Relaxed structures: C2/m As2Te3(100) on Pnnm FeP2(010)

2 cells of As2Te3(100) on 6 of FeP2(010), with [010] along [001]; the film is strained by +1.1% and −1.9% in the plane and +0.7% along its normal. The learned potential PET-MAD placed the film on the substrate, for up to three pairs of terminations. DFT then relaxed up to 6 Å on each side of the interface, with the rest of the substrate held and the rest of the film rigid, and the same atoms of each slab alone.

The interface (32 As, 48 Fe, 96 P and 48 Te atoms), relaxed in r2SCAN+rVV10:
224
Lattice="8.1323 0 0 0 9.8365 0 0 0 64" pbc="T T F"
P 0.001 4.105 6.704
P 2.712 4.105 6.704
P 5.423 4.105 6.704
P 0.001 9.023 6.704
P 2.712 9.023 6.704
P 5.423 9.023 6.704
Fe 1.354 2.541 7.539
Fe 4.065 2.541 7.539
Fe 6.776 2.541 7.539
Fe 1.354 7.459 7.539
Fe 4.065 7.459 7.539
Fe 6.776 7.459 7.539
P 0.001 0.899 8.15
P 2.711 0.899 8.15
P 5.422 0.899 8.15
P 0.001 5.817 8.15
P 2.711 5.817 8.15
P 5.422 5.817 8.15
P 1.355 3.309 9.522
P 4.066 3.309 9.522
P 6.777 3.309 9.522
P 1.355 8.227 9.522
P 4.066 8.227 9.522
P 6.777 8.227 9.522
Fe 0.001 0.005 10.237
Fe 2.712 0.005 10.237
Fe 5.422 0.005 10.237
Fe 0.001 4.923 10.237
Fe 2.712 4.923 10.237
Fe 5.422 4.923 10.237
P 1.356 1.607 10.966
P 4.067 1.607 10.966
P 6.778 1.607 10.966
P 1.356 6.525 10.966
P 4.067 6.525 10.966
P 6.778 6.525 10.966
P 0 4.078 12.293
P 2.711 4.078 12.293
P 5.422 4.078 12.293
P 0 8.996 12.293
P 2.711 8.996 12.293
P 5.422 8.996 12.293
Fe 1.355 2.459 13.027
Fe 4.066 2.459 13.027
Fe 6.777 2.459 13.027
Fe 1.355 7.377 13.027
Fe 4.066 7.377 13.027
Fe 6.777 7.377 13.027
P 0 0.84 13.762
P 2.711 0.84 13.762
P 5.422 0.84 13.762
P 0 5.758 13.762
P 2.711 5.758 13.762
P 5.422 5.758 13.762
P 1.355 3.299 15.103
P 4.066 3.299 15.103
P 6.777 3.299 15.103
P 1.355 8.217 15.103
P 4.066 8.217 15.103
P 6.777 8.217 15.103
Fe 0 0 15.838
Fe 2.711 0 15.838
Fe 5.422 0 15.838
Fe 0 4.918 15.838
Fe 2.711 4.918 15.838
Fe 5.422 4.918 15.838
P 1.355 1.619 16.572
P 4.066 1.619 16.572
P 6.777 1.619 16.572
P 1.355 6.537 16.572
P 4.066 6.537 16.572
P 6.777 6.537 16.572
P 0 4.078 17.914
P 2.711 4.078 17.914
P 5.422 4.078 17.914
P 0 8.996 17.914
P 2.711 8.996 17.914
P 5.422 8.996 17.914
Fe 1.355 2.459 18.648
Fe 4.066 2.459 18.648
Fe 6.777 2.459 18.648
Fe 1.355 7.377 18.648
Fe 4.066 7.377 18.648
Fe 6.777 7.377 18.648
P 0 0.84 19.383
P 2.711 0.84 19.383
P 5.422 0.84 19.383
P 0 5.758 19.383
P 2.711 5.758 19.383
P 5.422 5.758 19.383
P 1.355 3.299 20.724
P 4.066 3.299 20.724
P 6.777 3.299 20.724
P 1.355 8.217 20.724
P 4.066 8.217 20.724
P 6.777 8.217 20.724
Fe 0 0 21.459
Fe 2.711 0 21.459
Fe 5.422 0 21.459
Fe 0 4.918 21.459
Fe 2.711 4.918 21.459
Fe 5.422 4.918 21.459
P 1.355 1.619 22.194
P 4.066 1.619 22.194
P 6.777 1.619 22.194
P 1.355 6.537 22.194
P 4.066 6.537 22.194
P 6.777 6.537 22.194
P 0.005 4.062 23.523
P 2.711 4.067 23.539
P 5.417 4.062 23.523
P 0 8.989 23.535
P 2.711 8.993 23.548
P 5.422 8.99 23.535
Fe 6.777 2.455 24.244
Fe 1.361 2.45 24.263
Fe 4.061 2.45 24.263
Fe 1.355 7.377 24.281
Fe 4.067 7.377 24.281
Fe 6.777 7.374 24.259
P 0 0.84 25.003
P 2.711 0.838 25.024
P 5.421 0.84 25.003
P 0.002 5.765 24.981
P 2.711 5.771 25.007
P 5.419 5.765 24.981
P 1.357 3.291 26.349
P 4.064 3.291 26.349
P 6.777 3.313 26.282
P 6.777 8.204 26.35
P 1.343 8.216 26.414
P 4.079 8.216 26.414
Fe 5.426 4.949 26.944
Fe 8.128 4.949 26.944
Fe 5.456 0.056 27.011
Fe 8.098 0.055 27.01
Fe 2.711 4.966 26.986
Fe 2.711 0.028 27.069
P 1.315 1.644 27.849
P 4.106 1.645 27.849
P 6.777 1.742 27.818
P 6.777 6.486 27.818
P 1.327 6.5 27.863
P 4.095 6.5 27.862
Te 6.776 9.21 29.46
Te 2.713 9.225 29.618
Te 0.703 2.94 30.72
Te 4.719 2.94 30.718
As 0.781 7.675 30.752
As 4.646 7.674 30.759
As 6.779 1.131 31.715
As 2.711 1.275 31.822
Te 2.711 5.988 32.124
Te 6.776 5.946 32.157
Te 0.66 9.296 32.914
Te 4.762 9.297 32.917
As 0.612 4.022 33.211
As 4.813 4.026 33.207
Te 2.71 2.534 34.34
Te 6.776 2.467 34.331
As 2.712 7.262 34.509
As 6.778 7.276 34.473
Te 0.678 5.956 35.739
Te 4.745 5.956 35.739
Te 0.669 0.264 36.738
Te 4.736 0.264 36.738
As 2.702 8.759 37.959
As 6.769 8.759 37.959
Te 2.692 3.606 38.136
Te 6.758 3.606 38.136
As 0.662 1.968 39.234
As 4.728 1.968 39.234
Te 0.664 6.676 39.535
Te 4.73 6.676 39.535
Te 2.699 0.132 40.297
Te 6.765 0.132 40.297
As 2.696 4.833 40.601
As 6.762 4.833 40.601
Te 0.662 3.197 41.697
Te 4.728 3.197 41.697
As 0.676 7.88 41.871
As 4.742 7.88 41.871
Te 2.712 6.537 43.093
Te 6.778 6.537 43.093
Te 2.703 0.845 44.092
Te 6.769 0.845 44.092
As 0.669 9.34 45.314
As 4.735 9.34 45.314
Te 0.659 4.187 45.49
Te 4.725 4.187 45.49
As 2.695 2.549 46.588
As 6.761 2.549 46.588
Te 2.697 7.256 46.89
Te 6.763 7.256 46.89
Te 0.666 0.712 47.652
Te 4.732 0.712 47.652
As 0.663 5.414 47.956
As 4.729 5.414 47.956
Te 2.695 3.778 49.051
Te 6.761 3.778 49.051
As 2.709 8.461 49.225
As 6.775 8.461 49.225
Te 0.678 7.118 50.448
Te 4.745 7.118 50.448
Te 0.669 1.426 51.447
Te 4.736 1.426 51.447
As 2.702 0.084 52.668
As 6.769 0.084 52.668
Te 2.699 4.777 52.819
Te 6.765 4.777 52.819
As 0.666 3.136 53.934
As 4.732 3.136 53.934
Te 0.667 7.811 54.267
Te 4.734 7.811 54.267
Te 2.701 1.329 54.985
Te 6.767 1.329 54.985
As 2.695 5.967 55.297
As 6.761 5.967 55.297
Te 0.666 4.33 56.409
Te 4.732 4.33 56.409
As 0.675 8.977 56.617
As 4.741 8.977 56.617
Te 2.706 7.616 57.815
Te 6.772 7.616 57.815

The strained slab of C2/m As2Te3(100) alone (32 As and 48 Te atoms), relaxed in r2SCAN+rVV10:
80
Lattice="8.1323 0 0 0 9.8365 0 0 0 43.2" pbc="T T F"
Te 2.706 9.563 7.423
Te 6.772 9.563 7.424
As 0.672 8.184 8.616
As 4.738 8.184 8.615
Te 0.674 3 8.807
Te 4.739 3 8.807
As 2.705 1.371 9.907
As 6.772 1.372 9.908
Te 2.706 6.022 10.208
Te 6.772 6.023 10.209
Te 0.673 9.385 10.952
Te 4.74 9.384 10.951
As 0.672 4.239 11.274
As 4.739 4.239 11.274
Te 2.705 2.593 12.369
Te 6.772 2.593 12.37
As 2.707 7.288 12.513
As 6.773 7.289 12.514
Te 0.675 5.911 13.745
Te 4.741 5.911 13.745
Te 0.666 0.219 14.744
Te 4.732 0.219 14.744
As 2.699 8.714 15.965
As 6.765 8.714 15.965
Te 2.689 3.561 16.142
Te 6.755 3.561 16.142
As 0.658 1.924 17.24
As 4.724 1.924 17.24
Te 0.661 6.631 17.541
Te 4.727 6.631 17.541
Te 2.695 0.087 18.303
Te 6.761 0.087 18.303
As 2.692 4.788 18.607
As 6.758 4.788 18.607
Te 0.658 3.152 19.703
Te 4.724 3.152 19.703
As 0.672 7.835 19.877
As 4.738 7.835 19.877
Te 2.708 6.492 21.099
Te 6.774 6.492 21.099
Te 2.699 0.8 22.098
Te 6.765 0.8 22.098
As 0.666 9.295 23.32
As 4.732 9.295 23.32
Te 0.655 4.142 23.496
Te 4.721 4.142 23.496
As 2.691 2.505 24.594
As 6.758 2.505 24.594
Te 2.694 7.212 24.896
Te 6.76 7.212 24.896
Te 0.662 0.668 25.658
Te 4.728 0.668 25.658
As 0.659 5.369 25.962
As 4.725 5.369 25.962
Te 2.691 3.733 27.057
Te 6.757 3.733 27.057
As 2.705 8.416 27.231
As 6.771 8.416 27.231
Te 0.675 7.073 28.454
Te 4.741 7.073 28.454
Te 0.666 1.381 29.453
Te 4.732 1.381 29.453
As 2.699 0.04 30.674
As 6.765 0.04 30.674
Te 2.696 4.732 30.825
Te 6.762 4.732 30.825
As 0.662 3.091 31.939
As 4.729 3.091 31.939
Te 0.664 7.767 32.273
Te 4.73 7.767 32.273
Te 2.697 1.284 32.991
Te 6.763 1.284 32.991
As 2.691 5.923 33.303
As 6.757 5.923 33.303
Te 0.662 4.285 34.415
Te 4.728 4.285 34.415
As 0.671 8.933 34.623
As 4.738 8.933 34.623
Te 2.702 7.571 35.821
Te 6.768 7.571 35.821
